Relaxed structures from a DFT study of gaseous AlBr3(NCMe); name: (acetonitrile)tribromoaluminium

They can include metastable forms and fragments. An ion may have rearranged or come apart. Learned potentials proposed many of the starting structures.

The neutral form of AlBr3(NCMe) (1 Al, 3 Br, 2 C, 3 H and 1 N atoms, singlet), relaxed in ωB97X-D3(BJ):
10
pbc="F F F"
Al 2.263 -0.052 0.455
Br 3.107 1.126 -1.28
Br 2.356 0.951 2.479
Br 2.654 -2.279 0.428
C -2.216 0.051 -0.445
C -0.792 0.027 -0.157
N 0.325 0.006 0.068
H -2.582 -0.974 -0.52
H -2.381 0.573 -1.388
H -2.735 0.571 0.361

The cation of AlBr3(NCMe) (1 Al, 3 Br, 2 C, 3 H and 1 N atoms, charge +1, doublet), relaxed in ωB97X-D3(BJ):
10
pbc="F F F"
Al -1.18 -0.72 1.697
Br -3.306 -0.225 1.491
Br -0.343 -2.823 2.204
Br 0.109 -0.314 3.582
C 1.019 0.859 -1.896
C 0.343 0.337 -0.727
N -0.193 -0.075 0.197
H 0.735 1.905 -2.031
H 0.717 0.276 -2.768
H 2.098 0.78 -1.748

The anion of AlBr3(NCMe) (1 Al, 3 Br, 2 C, 3 H and 1 N atoms, charge -1, doublet), relaxed in ωB97X-D3(BJ):
10
pbc="F F F"
Al 2.005 0.003 0.454
Br 3.176 1.24 -1.113
Br 2.301 0.964 2.541
Br 2.817 -2.165 0.507
C -2.171 -0.013 -0.512
C -0.888 0.219 0.254
N 0.252 -0.06 -0.063
H -2.842 -0.637 0.083
H -1.977 -0.496 -1.478
H -2.673 0.944 -0.673

The neutral form of AlBr2(NCMe) (1 Al, 2 Br, 2 C, 3 H and 1 N atoms, doublet), relaxed in ωB97X-D3(BJ):
9
pbc="F F F"
Al -1.639 1.571 1.422
Br -0.895 3.558 0.542
Br -0.748 1.035 3.471
C 0.8 -1.346 -1.188
C 0.054 -0.413 -0.36
N -0.529 0.322 0.293
H 1.53 -1.87 -0.57
H 0.112 -2.065 -1.635
H 1.316 -0.793 -1.975

The cation of AlBr2(NCMe) (1 Al, 2 Br, 2 C, 3 H and 1 N atoms, charge +1, singlet), relaxed in ωB97X-D3(BJ):
9
pbc="F F F"
Al -0.34 1.276 2.102
Br 0.9 0.495 3.713
Br -1.793 2.88 1.854
C 0.274 -1.032 -1.697
C 0.073 -0.286 -0.475
N -0.085 0.304 0.494
H 0.827 -1.946 -1.469
H -0.7 -1.277 -2.126
H 0.844 -0.415 -2.397

The anion of AlBr2(NCMe) (1 Al, 2 Br, 2 C, 3 H and 1 N atoms, charge -1, singlet), relaxed in ωB97X-D3(BJ):
9
pbc="F F F"
Al 2.876 2.02 -1.636
Br 1.696 2.254 0.514
Br 1.661 0.038 -2.452
C -0.686 -0.398 0.501
C -1.745 -1.366 0.777
N -2.58 -2.125 1.001
H -1.089 0.614 0.492
H -0.218 -0.589 -0.466
H 0.085 -0.447 1.27
